Relaxed structures: F-43m InP(110) on Fm-3m CaTe(100)

5 cells of InP(110) on 6 of CaTe(100), with [1-11] along [01-3]; the film is strained by +2.5% and −3.4% in the plane and −0.3% along its normal. The learned potential PET-MAD placed the film on the substrate, for up to three pairs of terminations. DFT then relaxed up to 6 Å on each side of the interface, with the rest of the substrate held and the rest of the film rigid, and the same atoms of each slab alone.

The interface (36 Ca, 55 In, 55 P and 36 Te atoms), relaxed in r2SCAN+rVV10:
182
Lattice="4.497 8.994 0 -8.994 8.994 0 0 0 53.76" pbc="T T F"
Te -4.494 4.496 6.937
Te 0.003 4.496 6.937
Te -8.991 8.993 6.937
Te -4.494 8.993 6.937
Te 0.003 8.993 6.937
Te -4.494 13.49 6.937
Ca -2.244 2.248 7.101
Ca -6.741 6.745 7.101
Ca -2.244 6.745 7.101
Ca 2.253 6.745 7.101
Ca -6.741 11.242 7.101
Ca -2.244 11.242 7.101
Ca -4.49 4.5 10.142
Ca 0.007 4.5 10.142
Ca -8.987 8.997 10.142
Ca -4.49 8.997 10.142
Ca 0.007 8.997 10.142
Ca -4.49 13.494 10.142
Te -2.246 2.25 10.194
Te -6.743 6.747 10.194
Te -2.246 6.747 10.194
Te 2.251 6.747 10.194
Te -6.743 11.244 10.194
Te -2.246 11.244 10.194
Te 0 0 13.347
Ca -2.248 2.249 13.347
Te -4.497 4.497 13.347
Te 0 4.497 13.347
Ca -6.745 6.746 13.347
Ca -2.248 6.745 13.347
Ca 2.249 6.745 13.347
Te -4.497 8.994 13.347
Te 0 8.994 13.347
Ca -6.745 11.242 13.347
Ca -2.248 11.242 13.347
Te -4.497 13.491 13.347
Ca 0 0 16.527
Te -2.248 2.249 16.527
Ca -4.497 4.497 16.527
Ca 0 4.497 16.527
Te -6.745 6.746 16.527
Te -2.248 6.745 16.527
Te 2.249 6.745 16.527
Ca -4.497 8.994 16.527
Ca 0 8.994 16.527
Te -6.745 11.242 16.527
Te -2.248 11.242 16.527
Ca -4.497 13.491 16.527
Ca -2.211 2.215 19.658
Te -4.436 4.474 19.665
Te 0.022 4.489 19.717
Ca -6.705 6.705 19.661
Ca -2.259 6.729 19.733
Ca 2.188 6.788 19.674
Te -8.937 8.973 19.658
Te -0.074 9.014 19.718
Ca -6.691 11.233 19.744
Ca -2.297 11.299 19.658
Te -4.577 13.537 19.727
Te -4.474 8.987 19.803
Te -2.048 2.113 22.721
Ca -8.863 8.892 22.729
Te -2.346 11.438 22.736
Te -2.188 15.619 22.717
Te 1.99 6.931 22.846
Ca 0.075 13.333 22.805
Ca 0.028 4.404 22.889
Ca -0.091 9.263 22.87
Ca -4.582 13.722 22.955
Ca -4.48 8.927 23.16
Te -2.293 6.661 23.269
Te -6.612 11.273 23.304
P 0.654 11.968 25.598
P -0.091 4.571 25.759
P -6.346 8.307 25.766
P -2.987 9.972 25.759
P -5.28 15.296 25.777
In -2.525 5.164 25.923
In 1.238 6.678 25.982
In -5.412 10.578 26.172
In -1.765 12.104 26.156
In -4.224 17.454 26.424
P 0.282 8.352 27.735
In 1.309 10.692 27.746
In 0.464 3.45 27.935
P -3.3 6.512 27.931
In -5.767 7.027 27.879
In -2.261 8.802 27.872
P -0.685 1.181 27.957
P -2.401 13.744 27.981
In -4.854 14.26 28.042
P -6.05 12.04 28.076
In 0.893 7.1 29.934
P -0.177 4.786 30.013
In -2.671 5.204 30.019
P -6.47 8.329 29.991
P -2.838 10.128 29.998
In -5.331 10.594 30.047
P 0.752 11.902 29.964
In -1.725 12.408 30.039
In -4.46 17.838 30.041
P -5.61 15.591 30.055
P -0.625 1.165 32.085
In 0.484 3.441 32.085
P -3.323 6.561 32.085
In -5.811 7.039 32.085
P 0.275 8.36 32.085
In -2.214 8.838 32.085
In 1.384 10.637 32.085
P -6.021 11.958 32.085
P -2.424 13.756 32.085
In -4.912 14.234 32.085
P -0.175 4.762 34.16
In -2.663 5.24 34.161
In 0.934 7.039 34.161
P -6.471 8.36 34.16
P -2.873 10.159 34.16
In -5.362 10.637 34.161
P 0.724 11.958 34.16
In -1.764 12.435 34.161
P -5.572 15.555 34.16
In -4.462 17.832 34.161
P -0.625 1.165 36.236
In 0.484 3.441 36.236
P -3.323 6.561 36.236
In -5.811 7.039 36.236
P 0.275 8.36 36.236
In -2.214 8.838 36.236
In 1.384 10.637 36.236
P -6.021 11.958 36.236
P -2.424 13.756 36.236
In -4.912 14.234 36.236
P -0.175 4.762 38.312
In -2.663 5.24 38.312
In 0.934 7.039 38.312
P -6.471 8.36 38.312
P -2.873 10.159 38.312
In -5.362 10.637 38.312
P 0.724 11.958 38.312
In -1.764 12.435 38.312
P -5.572 15.555 38.312
In -4.462 17.832 38.312
P -0.625 1.165 40.387
In 0.484 3.441 40.388
P -3.323 6.561 40.387
In -5.811 7.039 40.388
P 0.275 8.36 40.387
In -2.214 8.838 40.388
In 1.384 10.637 40.388
P -6.021 11.958 40.387
P -2.424 13.756 40.387
In -4.912 14.234 40.388
In -2.652 5.223 42.425
In 0.945 7.022 42.425
In -5.351 10.62 42.425
In -1.753 12.418 42.425
In -4.451 17.815 42.425
P -0.161 4.736 42.486
P -6.457 8.334 42.486
P -2.859 10.133 42.486
P 0.739 11.932 42.486
P -5.557 15.529 42.486
P -0.62 1.164 44.511
P -3.318 6.561 44.511
P 0.28 8.36 44.511
P -6.016 11.957 44.511
P -2.418 13.756 44.511
In 0.492 3.437 44.62
In -5.804 7.035 44.62
In -2.206 8.834 44.62
In 1.392 10.632 44.62
In -4.904 14.23 44.62
In -2.473 4.865 46.144
In 1.125 6.664 46.144
In -5.171 10.262 46.144
In -1.574 12.061 46.144
In -4.272 17.457 46.144
P -0.099 4.615 46.831
P -6.394 8.213 46.831
P -2.797 10.011 46.831
P 0.801 11.81 46.831
P -5.495 15.408 46.831

The strained slab of F-43m InP(110) alone (55 In and 55 P atoms), relaxed in r2SCAN+rVV10:
110
Lattice="4.497 8.994 0 -8.994 8.994 0 0 0 34.56" pbc="T T F"
P -0.095 4.602 6.672
P -6.391 8.2 6.672
P -2.793 9.998 6.672
P 0.804 11.798 6.672
P -5.491 15.395 6.672
In -2.472 4.86 7.361
In 1.126 6.658 7.362
In -5.17 10.256 7.361
In -1.572 12.055 7.361
In -4.271 17.451 7.361
In 0.486 3.44 8.881
In -5.81 7.038 8.881
In -2.212 8.837 8.881
In 1.385 10.636 8.881
In -4.91 14.233 8.881
P -0.624 1.163 9.002
P -3.322 6.56 9.002
P 0.276 8.358 9.002
P -6.02 11.956 9.002
P -2.422 13.755 9.002
P -0.161 4.732 11.027
P -6.457 8.33 11.027
P -2.859 10.129 11.027
P 0.739 11.927 11.027
P -5.557 15.525 11.027
In -2.653 5.219 11.084
In 0.945 7.018 11.084
In -5.351 10.616 11.084
In -1.753 12.415 11.084
In -4.451 17.811 11.084
P -0.625 1.162 13.129
In 0.484 3.438 13.13
P -3.323 6.558 13.129
In -5.812 7.036 13.13
P 0.274 8.357 13.129
In -2.214 8.835 13.13
In 1.384 10.634 13.13
P -6.021 11.955 13.129
P -2.424 13.754 13.129
In -4.912 14.231 13.13
P -0.175 4.76 15.205
In -2.664 5.237 15.205
In 0.934 7.036 15.205
P -6.471 8.357 15.205
P -2.874 10.156 15.205
In -5.362 10.634 15.205
P 0.724 11.955 15.205
In -1.764 12.432 15.205
P -5.572 15.552 15.205
In -4.463 17.829 15.205
P -0.625 1.162 17.28
In 0.484 3.438 17.281
P -3.323 6.558 17.28
In -5.812 7.036 17.281
P 0.274 8.357 17.28
In -2.214 8.835 17.281
In 1.384 10.634 17.281
P -6.021 11.955 17.28
P -2.424 13.754 17.28
In -4.912 14.231 17.281
P -0.175 4.76 19.356
In -2.664 5.237 19.357
In 0.934 7.036 19.357
P -6.471 8.357 19.356
P -2.874 10.156 19.356
In -5.362 10.634 19.357
P 0.724 11.955 19.356
In -1.764 12.432 19.357
P -5.572 15.552 19.356
In -4.463 17.829 19.357
P -0.625 1.162 21.432
In 0.484 3.438 21.432
P -3.323 6.558 21.432
In -5.812 7.036 21.432
P 0.274 8.357 21.432
In -2.214 8.835 21.432
In 1.384 10.634 21.432
P -6.021 11.955 21.432
P -2.424 13.754 21.432
In -4.912 14.231 21.432
P -0.161 4.734 23.531
In -2.653 5.221 23.47
In 0.945 7.019 23.47
P -6.457 8.331 23.531
P -2.859 10.13 23.531
In -5.351 10.617 23.47
P 0.738 11.929 23.531
In -1.753 12.416 23.47
P -5.557 15.526 23.531
In -4.452 17.812 23.47
P -0.62 1.161 25.555
P -3.318 6.558 25.555
P 0.279 8.357 25.555
P -6.016 11.954 25.555
P -2.419 13.753 25.555
In 0.492 3.434 25.665
In -5.804 7.032 25.665
In -2.206 8.831 25.665
In 1.391 10.63 25.665
In -4.905 14.227 25.665
In -2.473 4.863 27.189
In 1.124 6.661 27.189
In -5.171 10.259 27.189
In -1.574 12.058 27.189
In -4.272 17.454 27.189
P -0.099 4.612 27.876
P -6.395 8.21 27.876
P -2.797 10.008 27.876
P 0.8 11.807 27.876
P -5.495 15.405 27.876
